Relaxed structures: P6222 TaGe2(0001) on Fm-3m Cu(111)

1 cell of TaGe2(0001) on 4 of Cu(111), with [2-1-10] along [10-1]; the film is strained by +2.0% and +2.0% in the plane and −0.8% along its normal. The learned potential PET-MAD placed the film on the substrate, for up to three pairs of terminations. DFT then relaxed up to 6 Å on each side of the interface, with the rest of the substrate held and the rest of the film rigid, and the same atoms of each slab alone.

The interface (24 Cu, 12 Ge and 6 Ta atoms), relaxed in r2SCAN+rVV10:
42
Lattice="5.0479 0 0 -2.5239 4.3716 0 0 0 38.4" pbc="T T F"
Cu 1.262 0.724 7.442
Cu 3.787 0.724 7.442
Cu 0.001 2.909 7.442
Cu 2.525 2.909 7.442
Cu 0 1.452 9.469
Cu 2.524 1.452 9.469
Cu -1.262 3.638 9.469
Cu 1.262 3.638 9.469
Cu 0.005 0.002 11.502
Cu 2.529 0.002 11.502
Cu -1.257 2.188 11.502
Cu 1.267 2.188 11.502
Cu 1.28 0.723 13.517
Cu 3.8 0.72 13.566
Cu 0.017 2.911 13.554
Cu 2.536 2.91 13.566
Cu 0.048 1.437 15.572
Cu 2.512 1.431 15.597
Cu -1.239 3.667 15.575
Cu 1.272 3.631 15.67
Cu -1.235 2.189 17.445
Cu 0.031 0.006 17.709
Cu 2.546 0.003 17.813
Cu 1.286 2.186 17.782
Ge 1.271 0.753 19.801
Ge 1.312 3.637 19.8
Ta -1.231 2.198 19.957
Ta 0.031 0.01 22.084
Ge 2.546 1.418 22.083
Ge 0.041 2.974 22.083
Ge 3.795 0.738 24.317
Ta 1.294 2.197 24.318
Ge -1.207 3.655 24.316
Ge 1.308 0.734 26.553
Ta -1.229 2.197 26.55
Ge 1.277 3.658 26.557
Ge 2.586 1.439 28.731
Ge 0 2.96 28.739
Ta 0.029 0.008 28.791
Ta 1.307 2.211 30.792
Ge 3.781 0.864 31.035
Ge -1.181 3.596 31.045

The strained slab of P6222 TaGe2(0001) alone (12 Ge and 6 Ta atoms), relaxed in r2SCAN+rVV10:
18
Lattice="5.0479 0 0 -2.5239 4.3716 0 0 0 25.6" pbc="T T F"
Ge 1.135 0.716 7
Ge 1.519 3.707 6.976
Ta -1.221 2.187 7.369
Ge 2.508 1.404 9.396
Ge 0.089 3.005 9.387
Ta 0.031 0.021 9.505
Ge 3.781 0.756 11.671
Ta 1.292 2.2 11.678
Ge -1.191 3.644 11.667
Ge 1.311 0.737 13.91
Ta -1.226 2.2 13.908
Ge 1.28 3.662 13.914
Ta 0.032 0.011 16.148
Ge 2.589 1.442 16.088
Ge 0.002 2.963 16.096
Ta 1.309 2.214 18.149
Ge 3.783 0.867 18.392
Ge -1.179 3.599 18.402
